Relaxed structures: Fm-3m MgO(100) on R-3m KYS2(0001)

10 cells of MgO(100) on 6 of KYS2(0001), with [001] along [1-210]; the film is strained by +0.0% and −3.8% in the plane and +1.4% along its normal. The learned potential PET-MAD placed the film on the substrate, for up to three pairs of terminations. DFT then relaxed up to 6 Å on each side of the interface, with the rest of the substrate held and the rest of the film rigid, and the same atoms of each slab alone.

The interface (18 K, 90 Mg, 90 O, 36 S and 18 Y atoms), relaxed in r2SCAN+rVV10:
252
Lattice="-8.0531 0 0 -2.0133 -10.4613 0 0 0 56" pbc="T T F"
K -8.08 -6.991 7.155
K -2.04 -3.504 7.155
K -4.053 -0.017 7.155
S -6.049 -8.141 8.993
S -2.008 -8.132 9.03
S -8.062 -4.654 8.993
S -4.022 -4.645 9.03
S -6.035 -1.158 9.03
S -2.022 -1.166 8.993
Y -8.075 -9.311 10.518
Y -4.011 -9.292 10.47
Y -6.024 -5.805 10.47
Y -2.035 -5.824 10.518
Y -8.038 -2.318 10.47
Y -4.048 -2.337 10.518
S -6.025 -10.451 11.983
S -8.038 -6.964 11.983
S -4.043 -6.982 11.985
S -6.056 -3.495 11.985
S -1.998 -3.477 11.983
S -0.016 -0.008 11.985
K -6.04 -8.136 14.115
K -2.013 -8.136 14.115
K -8.053 -4.65 14.115
K -4.027 -4.65 14.115
K -6.04 -1.162 14.115
K -2.013 -1.162 14.115
S -8.053 -9.299 16.266
S -4.027 -9.299 16.266
S -6.04 -5.812 16.266
S -2.013 -5.812 16.266
S -8.053 -2.325 16.266
S -4.027 -2.325 16.266
Y -8.053 -6.974 17.751
Y -4.027 -6.974 17.751
Y -6.04 -3.487 17.751
Y -2.013 -3.487 17.751
Y -4.027 0 17.751
Y 0 0 17.751
S -6.04 -8.136 19.236
S -2.013 -8.136 19.236
S -8.053 -4.65 19.236
S -4.027 -4.65 19.236
S -6.04 -1.162 19.236
S -2.013 -1.162 19.236
K -8.053 -9.299 21.387
K -4.027 -9.299 21.387
K -6.04 -5.812 21.387
K -2.013 -5.812 21.387
K -8.053 -2.325 21.387
K -4.027 -2.325 21.387
S -10.05 -10.458 23.556
S -8.065 -6.985 23.556
S -4.012 -6.969 23.557
S -6.026 -3.482 23.559
S -2.028 -3.499 23.558
S -4.04 -0.011 23.557
Y -6.02 -8.129 25.03
Y -8.034 -4.642 25.031
Y -1.994 -1.155 25.028
Y -2.03 -8.153 25.064
Y -4.049 -4.665 25.069
Y -6.059 -1.177 25.07
S -4.024 -9.302 26.52
S -6.046 -5.818 26.528
S -8.056 -2.329 26.525
S -8.045 -9.301 26.553
S -2.011 -5.815 26.55
S -4.02 -2.323 26.554
K -5.996 -10.447 28.384
K -8.051 -6.975 28.384
K -1.998 -3.486 28.374
Mg -9.101 -8.661 31.838
O -7.082 -8.65 31.78
O -3.055 -8.651 31.821
Mg -5.064 -8.641 31.838
O -9.087 -6.561 31.773
O -5.069 -6.558 31.823
Mg -3.058 -6.564 31.812
O -7.085 -4.469 31.815
Mg -5.071 -4.467 31.81
O -3.049 -4.463 31.785
Mg -7.082 -2.374 31.809
O -5.067 -2.372 31.815
O -1.05 -2.378 31.785
O -7.082 -0.283 31.825
O -3.064 -0.279 31.771
Mg -1.04 -0.278 31.814
Mg -7.072 -6.553 31.87
Mg -1.037 -4.469 31.866
Mg -3.062 -2.373 31.862
Mg -5.08 -0.287 31.868
Mg -3.056 -8.651 33.947
Mg -7.082 -8.651 33.959
O -5.072 -8.653 33.957
O -9.092 -8.649 33.957
Mg -9.098 -6.563 33.956
O -7.085 -6.561 33.961
Mg -5.064 -6.556 33.951
O -3.051 -6.557 33.954
Mg -7.078 -4.461 33.953
O -5.066 -4.466 33.957
Mg -3.059 -4.471 33.951
O -1.044 -4.468 33.958
O -7.085 -2.375 33.957
Mg -5.074 -2.38 33.952
O -3.055 -2.373 33.956
Mg -1.04 -2.371 33.951
Mg -7.087 -0.286 33.951
O -5.067 -0.28 33.961
Mg -3.054 -0.279 33.956
O -1.048 -0.284 33.954
Mg -9.096 -8.652 36.086
O -7.082 -8.651 36.086
Mg -5.069 -8.651 36.086
O -3.056 -8.651 36.083
O -9.095 -6.559 36.085
Mg -7.082 -6.559 36.087
O -5.068 -6.559 36.084
Mg -3.055 -6.559 36.085
O -7.082 -4.467 36.084
Mg -5.069 -4.467 36.086
O -3.055 -4.467 36.084
Mg -1.042 -4.467 36.086
Mg -7.083 -2.374 36.085
O -5.069 -2.374 36.084
Mg -3.056 -2.375 36.086
O -1.043 -2.375 36.084
O -7.083 -0.282 36.084
Mg -5.069 -0.283 36.087
O -3.056 -0.282 36.085
Mg -1.043 -0.282 36.085
O -9.096 -8.652 38.213
Mg -7.082 -8.652 38.213
O -5.069 -8.652 38.213
Mg -3.056 -8.652 38.213
Mg -9.096 -6.559 38.213
O -7.082 -6.559 38.213
Mg -5.069 -6.559 38.213
O -3.056 -6.559 38.213
Mg -7.082 -4.467 38.213
O -5.069 -4.467 38.213
Mg -3.056 -4.467 38.213
O -1.042 -4.467 38.213
O -7.082 -2.375 38.213
Mg -5.069 -2.375 38.213
O -3.056 -2.375 38.213
Mg -1.042 -2.375 38.213
Mg -7.082 -0.282 38.213
O -5.069 -0.282 38.213
Mg -3.056 -0.282 38.213
O -1.042 -0.282 38.213
Mg -9.096 -8.652 40.333
O -7.082 -8.652 40.333
Mg -5.069 -8.652 40.333
O -3.056 -8.652 40.333
O -9.096 -6.559 40.333
Mg -7.082 -6.559 40.333
O -5.069 -6.559 40.333
Mg -3.056 -6.559 40.333
O -7.082 -4.467 40.333
Mg -5.069 -4.467 40.333
O -3.056 -4.467 40.333
Mg -1.042 -4.467 40.333
Mg -7.082 -2.375 40.333
O -5.069 -2.375 40.333
Mg -3.056 -2.375 40.333
O -1.042 -2.375 40.333
O -7.082 -0.282 40.333
Mg -5.069 -0.282 40.333
O -3.056 -0.282 40.333
Mg -1.042 -0.282 40.333
O -9.096 -8.652 42.454
Mg -7.082 -8.652 42.454
O -5.069 -8.652 42.454
Mg -3.056 -8.652 42.454
Mg -9.096 -6.559 42.454
O -7.082 -6.559 42.454
Mg -5.069 -6.559 42.454
O -3.056 -6.559 42.454
Mg -7.082 -4.467 42.454
O -5.069 -4.467 42.454
Mg -3.056 -4.467 42.454
O -1.042 -4.467 42.454
O -7.082 -2.375 42.454
Mg -5.069 -2.375 42.454
O -3.056 -2.375 42.454
Mg -1.042 -2.375 42.454
Mg -7.082 -0.282 42.454
O -5.069 -0.282 42.454
Mg -3.056 -0.282 42.454
O -1.042 -0.282 42.454
Mg -9.096 -8.653 44.578
O -7.083 -8.653 44.558
Mg -5.07 -8.653 44.578
O -3.057 -8.653 44.558
O -9.097 -6.561 44.558
Mg -7.083 -6.561 44.578
O -5.07 -6.561 44.558
Mg -3.056 -6.561 44.578
O -7.083 -4.468 44.558
Mg -5.07 -4.468 44.578
O -3.057 -4.468 44.558
Mg -1.043 -4.468 44.578
Mg -7.083 -2.376 44.578
O -5.07 -2.376 44.558
Mg -3.056 -2.376 44.578
O -1.044 -2.376 44.558
O -7.083 -0.284 44.558
Mg -5.07 -0.284 44.578
O -3.057 -0.284 44.558
Mg -1.043 -0.284 44.578
O -9.098 -8.654 46.675
Mg -7.084 -8.653 46.694
O -5.071 -8.654 46.675
Mg -3.057 -8.653 46.694
Mg -9.097 -6.561 46.694
O -7.084 -6.562 46.675
Mg -5.071 -6.561 46.694
O -3.058 -6.562 46.675
Mg -7.084 -4.469 46.694
O -5.071 -4.47 46.675
Mg -3.057 -4.469 46.694
O -1.044 -4.47 46.675
O -7.084 -2.377 46.675
Mg -5.071 -2.376 46.694
O -3.058 -2.377 46.675
Mg -1.044 -2.376 46.694
Mg -7.084 -0.284 46.694
O -5.071 -0.285 46.675
Mg -3.057 -0.284 46.694
O -1.044 -0.285 46.675
Mg -9.097 -8.655 48.806
O -7.084 -8.655 48.819
Mg -5.07 -8.655 48.806
O -3.057 -8.655 48.819
O -9.097 -6.563 48.819
Mg -7.084 -6.563 48.806
O -5.07 -6.563 48.819
Mg -3.057 -6.563 48.806
O -7.083 -4.47 48.819
Mg -5.07 -4.47 48.806
O -3.057 -4.47 48.819
Mg -1.044 -4.47 48.806
Mg -7.084 -2.378 48.806
O -5.07 -2.378 48.819
Mg -3.057 -2.378 48.806
O -1.044 -2.378 48.819
O -7.083 -0.286 48.819
Mg -5.07 -0.286 48.806
O -3.057 -0.286 48.819
Mg -1.044 -0.286 48.806

The strained slab of Fm-3m MgO(100) alone (90 Mg and 90 O atoms), relaxed in r2SCAN+rVV10:
180
Lattice="-8.0531 0 0 -2.0133 -10.4613 0 0 0 30.24" pbc="T T F"
Mg -9.094 -8.651 6.636
O -7.081 -8.651 6.597
Mg -5.068 -8.651 6.636
O -3.054 -8.651 6.597
O -9.094 -6.558 6.597
Mg -7.081 -6.558 6.636
O -5.068 -6.558 6.597
Mg -3.054 -6.558 6.636
O -7.081 -4.466 6.597
Mg -5.068 -4.466 6.636
O -3.054 -4.466 6.597
Mg -1.041 -4.466 6.636
Mg -7.081 -2.374 6.636
O -5.068 -2.374 6.597
Mg -3.054 -2.374 6.636
O -1.041 -2.374 6.597
O -7.081 -0.282 6.597
Mg -5.068 -0.282 6.636
O -3.054 -0.282 6.597
Mg -1.041 -0.282 6.636
O -9.094 -8.651 8.749
Mg -7.081 -8.651 8.743
O -5.067 -8.651 8.749
Mg -3.054 -8.651 8.743
Mg -9.094 -6.558 8.743
O -7.081 -6.558 8.749
Mg -5.067 -6.558 8.743
O -3.054 -6.558 8.749
Mg -7.081 -4.466 8.743
O -5.067 -4.466 8.749
Mg -3.054 -4.466 8.743
O -1.041 -4.466 8.749
O -7.081 -2.374 8.749
Mg -5.067 -2.374 8.743
O -3.054 -2.374 8.749
Mg -1.041 -2.374 8.743
Mg -7.081 -0.282 8.743
O -5.068 -0.282 8.749
Mg -3.054 -0.282 8.743
O -1.041 -0.282 8.749
Mg -9.094 -8.65 10.873
O -7.081 -8.65 10.873
Mg -5.067 -8.65 10.873
O -3.054 -8.65 10.873
O -9.094 -6.558 10.873
Mg -7.081 -6.558 10.873
O -5.067 -6.558 10.873
Mg -3.054 -6.558 10.873
O -7.081 -4.466 10.873
Mg -5.067 -4.466 10.873
O -3.054 -4.466 10.873
Mg -1.041 -4.466 10.873
Mg -7.081 -2.374 10.873
O -5.067 -2.374 10.873
Mg -3.054 -2.374 10.873
O -1.041 -2.374 10.873
O -7.081 -0.281 10.873
Mg -5.067 -0.281 10.873
O -3.054 -0.281 10.873
Mg -1.041 -0.281 10.873
O -9.094 -8.65 12.999
Mg -7.081 -8.65 12.999
O -5.067 -8.65 12.999
Mg -3.054 -8.65 12.999
Mg -9.094 -6.558 12.999
O -7.081 -6.558 12.999
Mg -5.067 -6.558 12.999
O -3.054 -6.558 12.999
Mg -7.081 -4.466 12.999
O -5.067 -4.466 12.999
Mg -3.054 -4.466 12.999
O -1.041 -4.466 12.999
O -7.081 -2.373 12.999
Mg -5.067 -2.373 12.999
O -3.054 -2.373 12.999
Mg -1.041 -2.373 12.999
Mg -7.081 -0.281 12.999
O -5.067 -0.281 12.999
Mg -3.054 -0.281 12.999
O -1.041 -0.281 12.999
Mg -9.094 -8.65 15.12
O -7.081 -8.65 15.12
Mg -5.067 -8.65 15.12
O -3.054 -8.65 15.12
O -9.094 -6.558 15.12
Mg -7.081 -6.558 15.12
O -5.067 -6.558 15.12
Mg -3.054 -6.558 15.12
O -7.081 -4.466 15.12
Mg -5.067 -4.466 15.12
O -3.054 -4.466 15.12
Mg -1.041 -4.466 15.12
Mg -7.081 -2.373 15.12
O -5.067 -2.373 15.12
Mg -3.054 -2.373 15.12
O -1.041 -2.373 15.12
O -7.081 -0.281 15.12
Mg -5.067 -0.281 15.12
O -3.054 -0.281 15.12
Mg -1.041 -0.281 15.12
O -9.094 -8.65 17.241
Mg -7.081 -8.65 17.241
O -5.067 -8.65 17.241
Mg -3.054 -8.65 17.241
Mg -9.094 -6.558 17.241
O -7.081 -6.558 17.241
Mg -5.067 -6.558 17.241
O -3.054 -6.558 17.241
Mg -7.081 -4.466 17.241
O -5.067 -4.466 17.241
Mg -3.054 -4.466 17.241
O -1.041 -4.466 17.241
O -7.081 -2.373 17.241
Mg -5.067 -2.373 17.241
O -3.054 -2.373 17.241
Mg -1.041 -2.373 17.241
Mg -7.081 -0.281 17.241
O -5.067 -0.281 17.241
Mg -3.054 -0.281 17.241
O -1.041 -0.281 17.241
O -7.082 -8.652 19.345
O -3.055 -8.652 19.345
O -9.095 -6.559 19.345
O -5.069 -6.559 19.345
O -7.082 -4.467 19.345
O -3.055 -4.467 19.345
O -5.069 -2.375 19.345
O -1.042 -2.375 19.345
O -7.082 -0.282 19.345
O -3.055 -0.282 19.345
Mg -9.095 -8.652 19.364
Mg -5.068 -8.652 19.364
Mg -7.081 -6.559 19.364
Mg -3.055 -6.559 19.364
Mg -5.068 -4.467 19.364
Mg -1.042 -4.467 19.364
Mg -7.081 -2.375 19.364
Mg -3.055 -2.375 19.364
Mg -5.068 -0.283 19.364
Mg -1.042 -0.283 19.364
O -9.096 -8.653 21.461
Mg -7.082 -8.652 21.481
O -5.069 -8.653 21.461
Mg -3.056 -8.652 21.481
Mg -9.096 -6.56 21.481
O -7.083 -6.56 21.461
Mg -5.069 -6.56 21.481
O -3.056 -6.56 21.461
Mg -7.082 -4.467 21.481
O -5.069 -4.468 21.461
Mg -3.056 -4.467 21.481
O -1.043 -4.468 21.461
O -7.083 -2.376 21.461
Mg -5.069 -2.375 21.481
O -3.056 -2.376 21.461
Mg -1.042 -2.375 21.481
Mg -7.082 -0.283 21.481
O -5.069 -0.284 21.461
Mg -3.056 -0.283 21.481
O -1.043 -0.284 21.461
Mg -9.095 -8.654 23.593
O -7.082 -8.653 23.605
Mg -5.069 -8.654 23.593
O -3.055 -8.653 23.605
O -9.095 -6.561 23.605
Mg -7.082 -6.561 23.593
O -5.069 -6.561 23.605
Mg -3.055 -6.561 23.593
O -7.082 -4.469 23.605
Mg -5.069 -4.469 23.593
O -3.055 -4.469 23.605
Mg -1.042 -4.469 23.593
Mg -7.082 -2.377 23.593
O -5.069 -2.377 23.605
Mg -3.055 -2.377 23.593
O -1.042 -2.377 23.605
O -7.082 -0.284 23.605
Mg -5.069 -0.285 23.593
O -3.055 -0.284 23.605
Mg -1.042 -0.285 23.593
